Relaxed surfaces of ZrCe8Pt2O20 (P1)

Miller indices refer to the conventional cell with roughly a = 10.3 Å, b = 5.4 Å, c = 7.8 Å, alpha = 90.0°, beta = 100.2°, gamma = 74.6°. A slab's termination, or an adsorbate's site, needn't be the most stable one. Unless it was free, the lattice is the bulk crystal's, which may come from another functional.

A (310) slab (24 Ce, 60 O, 6 Pt and 3 Zr atoms), relaxed in r2SCAN+U with the first 31 atoms held:
93
Lattice="7.7528 0 0 -1.734 16.8916 0 0 0 23.7587" pbc="T T F"
O 3.95 0.23 6.597
O 3.954 6.777 6.647
O 5.94 10.002 6.596
O 0.042 0.208 6.712
O 1.986 3.45 6.699
O 5.922 3.481 6.732
O 0.059 6.722 6.715
Pt 4.944 11.743 6.679
O 0.611 13.557 6.736
O 1.971 10.217 6.768
O 3.702 13.347 6.779
Ce 3.932 2.35 7.441
Ce 5.936 5.649 7.435
Ce 3.907 8.886 7.424
Ce 0.077 2.338 7.475
Ce 2.001 5.666 7.461
Ce 0.081 9.077 7.512
Zr 2.096 12.235 7.472
Ce 4.115 15.938 7.472
Ce 0.329 15.958 7.47
O 6.102 14.843 8.119
O 2.032 1.219 8.246
O 3.91 4.535 8.25
O 2.019 7.837 8.224
O 5.921 7.947 8.224
O 3.997 11.108 8.226
Pt -0.737 13.068 8.156
O 5.847 1.189 8.259
O 0.113 4.555 8.325
O 0.184 11.31 8.284
O 2.236 15.146 8.308
O 2.221 12.588 9.52
O 0.038 2.322 9.78
O 3.95 2.341 9.781
O 5.925 5.639 9.779
O 0.471 9.082 9.827
O 5.95 12.591 9.798
O 0.197 15.913 9.787
O 4.227 15.887 9.772
O 2 5.735 9.853
Pt 4.94 7.376 9.856
O 3.758 9.011 9.884
Ce 1.996 1.182 10.531
Zr 2.087 7.757 10.517
Ce 2.2 14.775 10.52
Ce 5.88 1.212 10.562
Ce 3.916 4.523 10.6
Ce 0.066 4.612 10.632
Ce 4.103 11.421 10.565
Ce 0.282 11.473 10.605
Ce 6.053 14.783 10.575
O 3.961 0.063 11.323
Pt -0.75 8.609 11.346
O 6.069 10.367 11.321
O 0.018 0.119 11.405
O 1.957 3.372 11.355
O 5.918 3.519 11.422
O 3.895 6.715 11.409
O 0.253 6.867 11.409
O 2.186 10.696 11.412
O 0.296 13.657 11.35
O 4.06 13.66 11.358
O 2.201 8.25 12.598
O 1.997 1.147 12.811
O 0.169 11.502 12.94
O 4.209 11.476 12.894
O 2.167 14.787 12.9
O 6.069 14.765 12.866
O 5.858 1.189 12.964
O 5.985 8.203 12.991
Pt 4.881 2.933 13.065
O 3.693 4.561 13.063
O 0.617 4.744 13.12
Zr 2.062 3.125 13.452
Ce 2.199 10.369 13.642
Ce 3.907 0.003 13.675
Ce 0.037 0.089 13.68
Ce 4.072 7.076 13.732
Ce 6.034 10.409 13.749
Ce 0.239 13.655 13.678
Ce 4.123 13.658 13.674
Ce 0.366 7.158 13.814
O 0.336 2.422 14.376
Pt 7.042 4.194 14.424
O 2.201 12.568 14.407
O 4.141 15.849 14.43
O 0.224 15.883 14.435
O 3.677 2.244 14.519
O 6.206 5.998 14.452
O 0.319 9.283 14.481
O 4.062 9.294 14.45
O 6.042 12.594 14.504
O 2.289 6.614 14.699

A (310) slab with H2O added as an adsorbate (24 Ce, 2 H, 61 O, 6 Pt and 3 Zr atoms), relaxed in r2SCAN+U with the first 31 atoms held:
96
Lattice="7.7528 0 0 -1.734 16.8916 0 0 0 23.7587" pbc="T T F"
O 2.265 6.571 6.596
O 3.716 2.266 6.745
Pt 7.043 4.197 6.84
O 6.195 5.994 6.823
O 0.311 9.267 6.795
O 4.046 9.271 6.82
O 2.196 12.566 6.848
O 6.042 12.59 6.768
O 0.233 15.891 6.831
O 4.135 15.866 6.826
O 0.349 2.437 6.861
Ce 0.355 7.146 7.478
Ce 6.03 10.395 7.535
Ce 3.916 0.006 7.579
Ce 0.044 0.106 7.565
Ce 4.061 7.059 7.552
Ce 2.195 10.353 7.619
Ce 0.243 13.642 7.575
Ce 4.119 13.647 7.587
Zr 2.084 3.152 7.786
Pt 4.898 2.934 8.228
O 3.714 4.563 8.206
O 0.595 4.724 8.174
O 5.873 1.187 8.327
O 5.97 8.191 8.291
O 0.173 11.491 8.319
O 2.001 1.189 8.416
O 4.2 11.46 8.361
O 2.18 14.78 8.363
O 6.059 14.774 8.382
O 2.19 8.233 8.67
O 2.193 10.676 9.846
O 0.029 0.115 9.863
O 3.958 0.061 9.94
O 1.972 3.381 9.901
O 5.927 3.512 9.869
O 3.888 6.709 9.851
O 0.245 6.862 9.866
Pt -0.755 8.604 9.927
O 0.306 13.667 9.898
O 4.069 13.66 9.907
O 6.069 10.365 9.952
Ce 0.068 4.615 10.634
Ce 0.298 11.464 10.644
Ce 2.002 1.191 10.721
Ce 5.883 1.208 10.709
Ce 3.921 4.529 10.659
Ce 4.106 11.411 10.721
Ce 6.063 14.785 10.679
Zr 2.084 7.764 10.752
Ce 2.195 14.764 10.751
O 1.997 5.741 11.416
Pt 4.93 7.382 11.399
O 3.754 9.018 11.374
O 0.476 9.068 11.437
O 5.991 12.619 11.437
O 0.046 2.321 11.487
O 3.954 2.34 11.484
O 5.926 5.654 11.479
O 0.208 15.928 11.488
O 4.205 15.874 11.534
O 2.257 12.567 11.718
O 0.102 4.566 12.937
O 0.216 11.292 12.931
O 2.038 1.241 13.02
O 5.846 1.212 13.014
O 3.923 4.56 12.983
O 2.037 7.843 13.044
O 5.899 7.977 13.017
O 2.185 15.014 13.011
O 4.021 11.111 13.067
Pt -0.696 13.048 13.081
O 6.139 14.821 13.184
Ce 0.066 2.352 13.78
Ce 3.95 2.376 13.8
Ce 2.009 5.673 13.788
Ce 5.924 5.672 13.827
Ce 3.912 8.928 13.84
Ce 0.085 9.07 13.758
Zr 2.156 12.236 13.768
Ce 4.093 15.904 13.802
Ce 0.313 15.986 13.805
O 0.065 0.215 14.541
O 2.002 3.481 14.549
O 5.906 3.499 14.536
O 0.049 6.754 14.537
O 1.997 10.242 14.504
O 3.749 13.357 14.475
O 3.951 0.198 14.634
O 3.974 6.782 14.612
Pt 5.037 11.77 14.616
O 6.019 10.001 14.701
O 0.521 13.371 14.672
H -0.595 12.865 15.614
O 6.309 12.511 16.11
H -1.151 11.725 16.59

A (310) slab with H2O added as an adsorbate (24 Ce, 2 H, 61 O, 6 Pt and 3 Zr atoms), relaxed in r2SCAN+U with the first 31 atoms held:
96
Lattice="7.7528 0 0 -1.734 16.8916 0 0 0 23.7587" pbc="T T F"
O 3.95 0.23 6.597
O 3.954 6.777 6.647
O 5.94 10.002 6.596
O 0.042 0.208 6.712
O 1.986 3.45 6.699
O 5.922 3.481 6.732
O 0.059 6.722 6.715
Pt 4.944 11.743 6.679
O 0.611 13.557 6.736
O 1.971 10.217 6.768
O 3.702 13.347 6.779
Ce 3.932 2.35 7.441
Ce 5.936 5.649 7.435
Ce 3.907 8.886 7.424
Ce 0.077 2.338 7.475
Ce 2.001 5.666 7.461
Ce 0.081 9.077 7.512
Zr 2.096 12.235 7.472
Ce 4.115 15.938 7.472
Ce 0.329 15.958 7.47
O 6.102 14.843 8.119
O 2.032 1.219 8.246
O 3.91 4.535 8.25
O 2.019 7.837 8.224
O 5.921 7.947 8.224
O 3.997 11.108 8.226
Pt -0.737 13.068 8.156
O 5.847 1.189 8.259
O 0.113 4.555 8.325
O 0.184 11.31 8.284
O 2.236 15.146 8.308
O 2.221 12.586 9.522
O 0.043 2.313 9.779
O 3.941 2.333 9.771
O 5.923 5.646 9.779
O 1.999 5.741 9.849
O 0.469 9.085 9.831
O 5.953 12.591 9.802
O 0.198 15.911 9.79
O 4.231 15.887 9.778
Pt 4.939 7.381 9.853
O 3.755 9.016 9.884
Ce 2.001 1.187 10.535
Zr 2.087 7.758 10.516
Ce 2.201 14.772 10.519
Ce 5.882 1.214 10.558
Ce 3.911 4.526 10.586
Ce 0.067 4.614 10.648
Ce 4.102 11.418 10.567
Ce 0.28 11.47 10.605
Ce 6.058 14.785 10.582
O 3.958 0.057 11.327
O 1.953 3.376 11.347
Pt -0.751 8.604 11.348
O 6.066 10.362 11.326
O 0.035 0.126 11.421
O 5.909 3.504 11.381
O 3.891 6.722 11.402
O 0.253 6.866 11.41
O 2.182 10.69 11.414
O 0.298 13.655 11.356
O 4.062 13.655 11.363
O 2.201 8.241 12.604
O 2.026 1.181 12.838
O 0.165 11.494 12.942
O 4.207 11.468 12.897
O 2.175 14.787 12.901
O 6.071 14.762 12.873
O 5.85 1.2 12.958
Pt 4.865 2.945 13.012
O 3.691 4.582 13.034
O 5.982 8.175 12.986
O 0.557 4.711 13.098
Zr 2.042 3.17 13.446
Ce 2.185 10.354 13.64
Ce 3.923 0 13.661
Ce 0.051 0.108 13.689
Ce 4.058 7.081 13.718
Ce 6.036 10.396 13.747
Ce 0.24 13.652 13.679
Ce 4.125 13.651 13.672
Ce 0.345 7.11 13.815
O 0.346 2.395 14.405
O 2.195 12.567 14.406
O 0.239 15.892 14.428
O 4.136 15.866 14.426
Pt 7.036 4.159 14.513
O 6.21 5.997 14.528
O 0.307 9.264 14.475
O 4.057 9.28 14.45
O 6.041 12.588 14.506
O 3.729 2.357 14.574
O 2.284 6.573 14.694
H 4.882 3.101 15.556
O 5.661 3.578 15.992
H 5.304 4.419 16.309

A (310) slab with H2O added as an adsorbate (24 Ce, 2 H, 61 O, 6 Pt and 3 Zr atoms), relaxed in r2SCAN+U with the first 31 atoms held:
96
Lattice="7.7528 0 0 -1.734 16.8916 0 0 0 23.7587" pbc="T T F"
O 2.265 6.571 6.596
O 3.716 2.266 6.745
Pt 7.043 4.197 6.84
O 6.195 5.994 6.823
O 0.311 9.267 6.795
O 4.046 9.271 6.82
O 2.196 12.566 6.848
O 6.042 12.59 6.768
O 0.233 15.891 6.831
O 4.135 15.866 6.826
O 0.349 2.437 6.861
Ce 0.355 7.146 7.478
Ce 6.03 10.395 7.535
Ce 3.916 0.006 7.579
Ce 0.044 0.106 7.565
Ce 4.061 7.059 7.552
Ce 2.195 10.353 7.619
Ce 0.243 13.642 7.575
Ce 4.119 13.647 7.587
Zr 2.084 3.152 7.786
Pt 4.898 2.934 8.228
O 3.714 4.563 8.206
O 0.595 4.724 8.174
O 5.873 1.187 8.327
O 5.97 8.191 8.291
O 0.173 11.491 8.319
O 2.001 1.189 8.416
O 4.2 11.46 8.361
O 2.18 14.78 8.363
O 6.059 14.774 8.382
O 2.19 8.233 8.67
O 3.882 6.706 9.837
O 2.185 10.699 9.85
O 0.063 0.115 9.854
O 3.954 0.058 9.937
O 1.976 3.376 9.891
O 5.935 3.517 9.856
O 0.238 6.866 9.862
Pt -0.756 8.61 9.928
O 0.297 13.658 9.926
O 4.059 13.658 9.922
O 6.067 10.372 9.957
Ce 3.918 4.525 10.646
Ce 0.07 4.61 10.614
Ce 2.014 1.188 10.721
Ce 5.899 1.218 10.686
Zr 2.077 7.749 10.742
Ce 4.099 11.414 10.723
Ce 0.283 11.47 10.668
Ce 6.065 14.784 10.697
Ce 2.222 14.778 10.774
O 1.993 5.72 11.391
Pt 4.92 7.373 11.388
O 3.739 9.012 11.375
O 0.482 9.072 11.434
O 0.058 2.328 11.465
O 3.961 2.345 11.465
O 5.92 5.647 11.47
O 5.924 12.607 11.492
O 0.235 15.898 11.523
O 4.25 15.932 11.483
O 2.232 12.547 11.769
O 0.1 4.562 12.921
O 2.051 1.253 13
O 5.86 1.282 13.01
O 3.913 4.557 12.976
O 2.026 7.789 13.018
O 5.877 7.949 13.011
O 0.133 11.274 12.972
O 2.314 15.096 13.02
O 4.037 11.078 13.106
Pt -0.757 13.053 13.14
O 6.115 14.845 13.216
Ce 0.091 2.384 13.768
Ce 3.935 2.396 13.794
Ce 5.918 5.645 13.824
Ce 1.995 5.651 13.781
Ce 3.883 8.838 13.84
Ce 0.071 9.003 13.77
Zr 2.035 12.131 13.799
Ce 0.376 15.954 13.811
Ce 4.17 16.088 13.834
O 0.08 0.294 14.526
O 5.907 3.539 14.549
O 0.041 6.728 14.536
O 1.949 10.134 14.479
O 0.616 13.517 14.535
O 3.935 0.294 14.648
O 1.991 3.496 14.557
O 3.944 6.757 14.624
Pt 4.953 11.497 14.75
O 6.072 9.874 14.785
O 3.578 12.965 14.836
H 3.81 14.06 15.658
O 4.044 15.029 16.036
H 3.37 15.274 16.675

A (310) slab with H2O added as an adsorbate (24 Ce, 2 H, 61 O, 6 Pt and 3 Zr atoms), relaxed in r2SCAN+U with the first 31 atoms held:
96
Lattice="7.7528 0 0 -1.734 16.8916 0 0 0 23.7587" pbc="T T F"
O 3.95 0.23 6.597
O 3.954 6.777 6.647
O 5.94 10.002 6.596
O 0.042 0.208 6.712
O 1.986 3.45 6.699
O 5.922 3.481 6.732
O 0.059 6.722 6.715
Pt 4.944 11.743 6.679
O 0.611 13.557 6.736
O 1.971 10.217 6.768
O 3.702 13.347 6.779
Ce 3.932 2.35 7.441
Ce 5.936 5.649 7.435
Ce 3.907 8.886 7.424
Ce 0.077 2.338 7.475
Ce 2.001 5.666 7.461
Ce 0.081 9.077 7.512
Zr 2.096 12.235 7.472
Ce 4.115 15.938 7.472
Ce 0.329 15.958 7.47
O 6.102 14.843 8.119
O 2.032 1.219 8.246
O 3.91 4.535 8.25
O 2.019 7.837 8.224
O 5.921 7.947 8.224
O 3.997 11.108 8.226
Pt -0.737 13.068 8.156
O 5.847 1.189 8.259
O 0.113 4.555 8.325
O 0.184 11.31 8.284
O 2.236 15.146 8.308
O 2.227 12.578 9.521
O 0.054 2.334 9.775
O 3.896 2.364 9.826
O 5.922 5.643 9.774
O 1.992 5.737 9.843
O 0.464 9.031 9.834
O 5.964 12.573 9.804
O 0.197 15.924 9.792
O 4.237 15.893 9.762
Pt 4.945 7.382 9.858
O 3.757 9.004 9.893
Ce 2.204 14.764 10.513
Ce 1.986 1.187 10.558
Ce 5.878 1.196 10.556
Ce 0.032 4.614 10.586
Ce 3.885 4.55 10.608
Zr 2.077 7.762 10.563
Ce 4.125 11.406 10.565
Ce 0.301 11.453 10.614
Ce 6.064 14.773 10.569
O 3.977 0.061 11.307
O 6.12 10.315 11.319
O 0.306 13.647 11.336
O 4.072 13.672 11.338
O 0.025 0.133 11.398
O 5.895 3.501 11.378
O 3.899 6.715 11.403
Pt -0.702 8.552 11.397
O 2.208 10.666 11.408
O 1.856 3.471 11.506
O 0.287 6.773 11.516
O 2.229 8.227 12.627
O 2.064 1.128 12.811
O 6.091 14.766 12.85
O 5.84 1.171 12.941
O 0.201 11.508 12.938
O 4.256 11.506 12.855
O 2.174 14.776 12.882
Pt 4.911 2.933 13.062
O 3.758 4.573 13.066
O 6.08 8.234 13.077
Zr 2.086 3.161 13.56
Ce 0.059 0.088 13.669
Ce 4.201 7.078 13.744
Ce 2.253 10.365 13.656
Ce 0.257 13.647 13.677
Ce 4.144 13.656 13.663
Ce 2.18 16.853 13.676
Ce 6.072 10.431 13.773
Ce 0.458 7.166 13.977
Pt 7.035 4.102 14.11
O 6.275 5.935 14.233
O 0.281 2.323 14.253
O 1.099 4.853 14.266
O 4.163 9.403 14.445
O 2.244 12.569 14.403
O 4.14 15.837 14.417
O 0.255 15.865 14.446
O 3.722 2.257 14.517
O 0.415 9.314 14.516
O 6.076 12.62 14.51
O 2.598 6.905 14.929
H 1.452 6.651 16.403
O 0.482 6.75 16.513
H 0.143 5.856 16.638

A (310) slab with H2O added as an adsorbate (24 Ce, 2 H, 61 O, 6 Pt and 3 Zr atoms), relaxed in r2SCAN+U with the first 31 atoms held:
96
Lattice="7.7528 0 0 -1.734 16.8916 0 0 0 23.7587" pbc="T T F"
O 2.265 6.571 6.596
O 3.716 2.266 6.745
Pt 7.043 4.197 6.84
O 6.195 5.994 6.823
O 0.311 9.267 6.795
O 4.046 9.271 6.82
O 2.196 12.566 6.848
O 6.042 12.59 6.768
O 0.233 15.891 6.831
O 4.135 15.866 6.826
O 0.349 2.437 6.861
Ce 0.355 7.146 7.478
Ce 6.03 10.395 7.535
Ce 3.916 0.006 7.579
Ce 0.044 0.106 7.565
Ce 4.061 7.059 7.552
Ce 2.195 10.353 7.619
Ce 0.243 13.642 7.575
Ce 4.119 13.647 7.587
Zr 2.084 3.152 7.786
Pt 4.898 2.934 8.228
O 3.714 4.563 8.206
O 0.595 4.724 8.174
O 5.873 1.187 8.327
O 5.97 8.191 8.291
O 0.173 11.491 8.319
O 2.001 1.189 8.416
O 4.2 11.46 8.361
O 2.18 14.78 8.363
O 6.059 14.774 8.382
O 2.19 8.233 8.67
O 3.884 6.706 9.847
O 2.19 10.673 9.844
O 0.022 0.113 9.866
O 3.953 0.06 9.939
O 1.972 3.379 9.899
O 5.928 3.509 9.867
O 0.244 6.866 9.869
Pt -0.752 8.609 9.927
O 0.306 13.668 9.902
O 4.08 13.66 9.909
O 6.074 10.37 9.951
Ce 0.068 4.614 10.632
Ce 2 1.197 10.715
Ce 5.879 1.207 10.715
Ce 3.923 4.528 10.657
Ce 4.112 11.405 10.706
Ce 0.304 11.466 10.654
Ce 6.058 14.788 10.682
Zr 2.084 7.761 10.755
Ce 2.188 14.766 10.756
O 1.998 5.734 11.411
Pt 4.935 7.374 11.388
O 3.762 9.009 11.358
O 0.472 9.082 11.441
O 0.04 2.326 11.484
O 3.958 2.34 11.481
O 5.929 5.646 11.473
O 6.016 12.616 11.454
O 0.198 15.938 11.49
O 4.183 15.865 11.541
O 2.267 12.564 11.701
O 0.103 4.571 12.938
O 5.846 1.205 13.02
O 2.035 1.263 13.009
O 3.927 4.559 12.979
O 2.038 7.834 13.029
O 5.918 7.964 12.999
O 4.019 11.117 13.015
O 0.252 11.318 12.97
O 2.153 14.995 13.028
Pt -0.715 13.05 13.106
O 6.111 14.821 13.178
Zr 2.255 12.162 13.732
Ce 0.064 2.363 13.779
Ce 3.954 2.382 13.798
Ce 2.014 5.677 13.784
Ce 5.926 5.676 13.825
Ce 3.934 8.928 13.83
Ce 0.081 9.062 13.764
Ce 4.067 15.877 13.807
Ce 0.285 16.031 13.801
O 0.093 0.226 14.536
O 2.005 3.489 14.546
O 5.908 3.5 14.533
O 0.053 6.768 14.535
O 2.04 10.207 14.488
O 3.745 13.37 14.479
O 3.931 0.203 14.623
O 3.988 6.778 14.601
O 5.985 9.979 14.678
Pt 5.015 11.759 14.65
O 0.497 13.407 14.727
H -0.125 13.063 15.431
O 6.122 12.486 16.14
H 6.315 11.739 16.718

A (310) slab with NH3 added as an adsorbate (24 Ce, 3 H, 1 N, 60 O, 6 Pt and 3 Zr atoms), relaxed in r2SCAN+U with the first 31 atoms held:
97
Lattice="7.7528 0 0 -1.734 16.8916 0 0 0 23.7587" pbc="T T F"
O 2.265 6.571 6.596
O 3.716 2.266 6.745
Pt 7.043 4.197 6.84
O 6.195 5.994 6.823
O 0.311 9.267 6.795
O 4.046 9.271 6.82
O 2.196 12.566 6.848
O 6.042 12.59 6.768
O 0.233 15.891 6.831
O 4.135 15.866 6.826
O 0.349 2.437 6.861
Ce 0.355 7.146 7.478
Ce 6.03 10.395 7.535
Ce 3.916 0.006 7.579
Ce 0.044 0.106 7.565
Ce 4.061 7.059 7.552
Ce 2.195 10.353 7.619
Ce 0.243 13.642 7.575
Ce 4.119 13.647 7.587
Zr 2.084 3.152 7.786
Pt 4.898 2.934 8.228
O 3.714 4.563 8.206
O 0.595 4.724 8.174
O 5.873 1.187 8.327
O 5.97 8.191 8.291
O 0.173 11.491 8.319
O 2.001 1.189 8.416
O 4.2 11.46 8.361
O 2.18 14.78 8.363
O 6.059 14.774 8.382
O 2.19 8.233 8.67
O 3.883 6.702 9.845
O 2.188 10.677 9.847
O 0.025 0.113 9.866
O 3.954 0.06 9.941
O 1.971 3.378 9.899
O 5.927 3.508 9.868
O 0.242 6.865 9.866
Pt -0.752 8.609 9.927
O 0.307 13.669 9.904
O 4.08 13.663 9.91
O 6.075 10.372 9.954
Ce 0.067 4.615 10.632
Ce 1.999 1.195 10.716
Ce 5.879 1.21 10.711
Ce 3.921 4.527 10.656
Ce 4.109 11.403 10.712
Ce 0.303 11.468 10.657
Ce 6.06 14.784 10.682
Zr 2.083 7.762 10.754
Ce 2.191 14.763 10.759
O 1.996 5.735 11.412
Pt 4.935 7.37 11.386
O 3.761 9.003 11.35
O 0.474 9.08 11.44
O 0.04 2.324 11.486
O 3.952 2.339 11.482
O 5.929 5.643 11.475
O 6.013 12.622 11.456
O 0.199 15.934 11.493
O 4.191 15.871 11.542
O 2.265 12.574 11.708
O 0.103 4.569 12.94
O 5.842 1.212 13.017
O 2.03 1.255 13.015
O 3.923 4.558 12.98
O 2.04 7.835 13.031
O 5.915 7.964 12.997
O 4.011 11.108 13.004
O 0.248 11.315 12.968
O 2.164 15.005 13.033
Pt -0.716 13.048 13.113
O 6.114 14.822 13.195
Zr 2.254 12.156 13.744
Ce 0.062 2.367 13.78
Ce 3.948 2.387 13.801
Ce 2.015 5.682 13.785
Ce 5.924 5.678 13.826
Ce 3.936 8.935 13.827
Ce 0.079 9.062 13.765
Ce 4.077 15.908 13.804
Ce 0.294 16.024 13.798
O 0.068 0.225 14.546
O 5.907 3.501 14.537
O 0.053 6.764 14.537
O 2.036 10.205 14.497
O 3.731 13.345 14.541
O 3.935 0.211 14.634
O 2.003 3.485 14.551
O 3.989 6.774 14.601
O 5.997 9.967 14.685
Pt 5.015 11.743 14.682
O 0.496 13.397 14.731
H -0.151 13.06 15.44
N 6.131 12.437 16.196
H 6.347 11.663 16.819
H 5.586 13.089 16.755

A (310) slab with NH3 added as an adsorbate (24 Ce, 3 H, 1 N, 60 O, 6 Pt and 3 Zr atoms), relaxed in r2SCAN+U with the first 31 atoms held:
97
Lattice="7.7528 0 0 -1.734 16.8916 0 0 0 23.7587" pbc="T T F"
O 2.265 6.571 6.596
O 3.716 2.266 6.745
Pt 7.043 4.197 6.84
O 6.195 5.994 6.823
O 0.311 9.267 6.795
O 4.046 9.271 6.82
O 2.196 12.566 6.848
O 6.042 12.59 6.768
O 0.233 15.891 6.831
O 4.135 15.866 6.826
O 0.349 2.437 6.861
Ce 0.355 7.146 7.478
Ce 6.03 10.395 7.535
Ce 3.916 0.006 7.579
Ce 0.044 0.106 7.565
Ce 4.061 7.059 7.552
Ce 2.195 10.353 7.619
Ce 0.243 13.642 7.575
Ce 4.119 13.647 7.587
Zr 2.084 3.152 7.786
Pt 4.898 2.934 8.228
O 3.714 4.563 8.206
O 0.595 4.724 8.174
O 5.873 1.187 8.327
O 5.97 8.191 8.291
O 0.173 11.491 8.319
O 2.001 1.189 8.416
O 4.2 11.46 8.361
O 2.18 14.78 8.363
O 6.059 14.774 8.382
O 2.19 8.233 8.67
O 3.884 6.703 9.847
O 0.038 0.119 9.857
O 3.959 0.062 9.936
O 1.973 3.379 9.9
O 5.93 3.511 9.867
O 0.241 6.863 9.865
Pt -0.756 8.606 9.927
O 2.188 10.683 9.851
O 0.301 13.664 9.899
O 4.072 13.663 9.907
O 6.07 10.369 9.953
Ce 0.07 4.613 10.632
Ce 2.004 1.189 10.721
Ce 5.889 1.212 10.7
Ce 3.92 4.526 10.657
Zr 2.08 7.762 10.75
Ce 4.103 11.412 10.727
Ce 0.293 11.469 10.653
Ce 2.203 14.768 10.743
Ce 6.067 14.781 10.68
O 1.995 5.737 11.414
Pt 4.929 7.372 11.393
O 3.753 9.006 11.362
O 0.473 9.073 11.438
O 0.051 2.321 11.487
O 3.954 2.339 11.483
O 5.927 5.645 11.479
O 5.975 12.615 11.461
O 0.208 15.92 11.489
O 4.229 15.891 11.518
O 2.246 12.582 11.725
O 0.103 4.565 12.94
O 0.202 11.296 12.947
O 2.04 1.234 13.023
O 5.849 1.22 13.01
O 3.919 4.556 12.983
O 2.03 7.839 13.036
O 5.901 7.966 13.009
O 4.015 11.097 13.041
O 2.226 15.067 12.981
Pt -0.703 13.057 13.103
O 6.134 14.83 13.199
Ce 0.071 2.353 13.783
Ce 3.946 2.378 13.8
Ce 2.008 5.675 13.785
Ce 5.921 5.669 13.825
Ce 3.908 8.924 13.824
Ce 0.076 9.065 13.758
Zr 2.146 12.225 13.774
Ce 4.109 15.945 13.788
Ce 0.338 15.966 13.801
O 5.905 3.5 14.541
O 0.046 6.754 14.541
O 1.986 10.226 14.509
O 3.715 13.33 14.546
O 0.052 0.226 14.56
O 2.001 3.477 14.555
O 3.968 6.776 14.609
O 0.588 13.458 14.612
O 3.959 0.207 14.65
O 5.992 9.97 14.707
Pt 4.987 11.733 14.656
H -0.803 12.835 15.871
N 6.083 12.417 16.251
H 5.585 13.11 16.8
H 6.338 11.641 16.854

A (310) slab with NH3 added as an adsorbate (24 Ce, 3 H, 1 N, 60 O, 6 Pt and 3 Zr atoms), relaxed in r2SCAN+U with the first 31 atoms held:
97
Lattice="7.7528 0 0 -1.734 16.8916 0 0 0 23.7587" pbc="T T F"
O 3.95 0.23 6.597
O 3.954 6.777 6.647
O 5.94 10.002 6.596
O 0.042 0.208 6.712
O 1.986 3.45 6.699
O 5.922 3.481 6.732
O 0.059 6.722 6.715
Pt 4.944 11.743 6.679
O 0.611 13.557 6.736
O 1.971 10.217 6.768
O 3.702 13.347 6.779
Ce 3.932 2.35 7.441
Ce 5.936 5.649 7.435
Ce 3.907 8.886 7.424
Ce 0.077 2.338 7.475
Ce 2.001 5.666 7.461
Ce 0.081 9.077 7.512
Zr 2.096 12.235 7.472
Ce 4.115 15.938 7.472
Ce 0.329 15.958 7.47
O 6.102 14.843 8.119
O 2.032 1.219 8.246
O 3.91 4.535 8.25
O 2.019 7.837 8.224
O 5.921 7.947 8.224
O 3.997 11.108 8.226
Pt -0.737 13.068 8.156
O 5.847 1.189 8.259
O 0.113 4.555 8.325
O 0.184 11.31 8.284
O 2.236 15.146 8.308
O 2.22 12.587 9.522
O 0.038 2.312 9.781
O 3.949 2.333 9.77
O 5.923 5.643 9.779
O 0.471 9.09 9.829
O 5.95 12.592 9.8
O 0.197 15.91 9.788
O 4.226 15.886 9.776
O 2.002 5.74 9.852
Pt 4.939 7.379 9.854
O 3.757 9.016 9.883
Ce 1.997 1.187 10.53
Zr 2.09 7.757 10.512
Ce 2.199 14.774 10.519
Ce 5.881 1.217 10.559
Ce 3.915 4.522 10.59
Ce 4.1 11.419 10.567
Ce 0.279 11.472 10.604
Ce 6.053 14.784 10.577
Ce 0.07 4.616 10.656
O 3.955 0.061 11.328
O 1.964 3.37 11.334
Pt -0.752 8.612 11.344
O 6.062 10.368 11.326
O 0.024 0.117 11.411
O 5.911 3.512 11.404
O 3.895 6.717 11.405
O 0.253 6.878 11.399
O 2.181 10.693 11.415
O 0.295 13.656 11.354
O 4.059 13.657 11.362
O 2.207 8.241 12.602
O 1.995 1.176 12.822
O 0.165 11.498 12.942
O 4.203 11.471 12.9
O 2.169 14.789 12.901
O 6.066 14.764 12.873
O 5.858 1.199 12.962
Pt 4.864 2.937 13.032
O 5.98 8.181 12.982
O 3.686 4.571 13.052
O 0.557 4.713 13.059
Zr 2.032 3.167 13.437
Ce 2.183 10.356 13.639
Ce 3.909 0.009 13.657
Ce 0.045 0.097 13.679
Ce 4.061 7.085 13.718
Ce 6.034 10.398 13.744
Ce 0.238 13.652 13.677
Ce 4.12 13.654 13.673
Ce 0.354 7.11 13.801
O 2.192 12.57 14.41
O 0.229 15.895 14.434
O 4.134 15.866 14.438
O 3.691 2.301 14.547
O 0.364 2.402 14.457
O 6.243 6.021 14.534
O 0.312 9.269 14.471
O 4.06 9.282 14.454
O 6.039 12.591 14.509
Pt 7.077 4.182 14.554
O 2.293 6.581 14.699
H 5.01 3.14 15.735
N 5.833 3.649 16.096
H 5.506 4.497 16.552
H 6.302 3.07 16.785
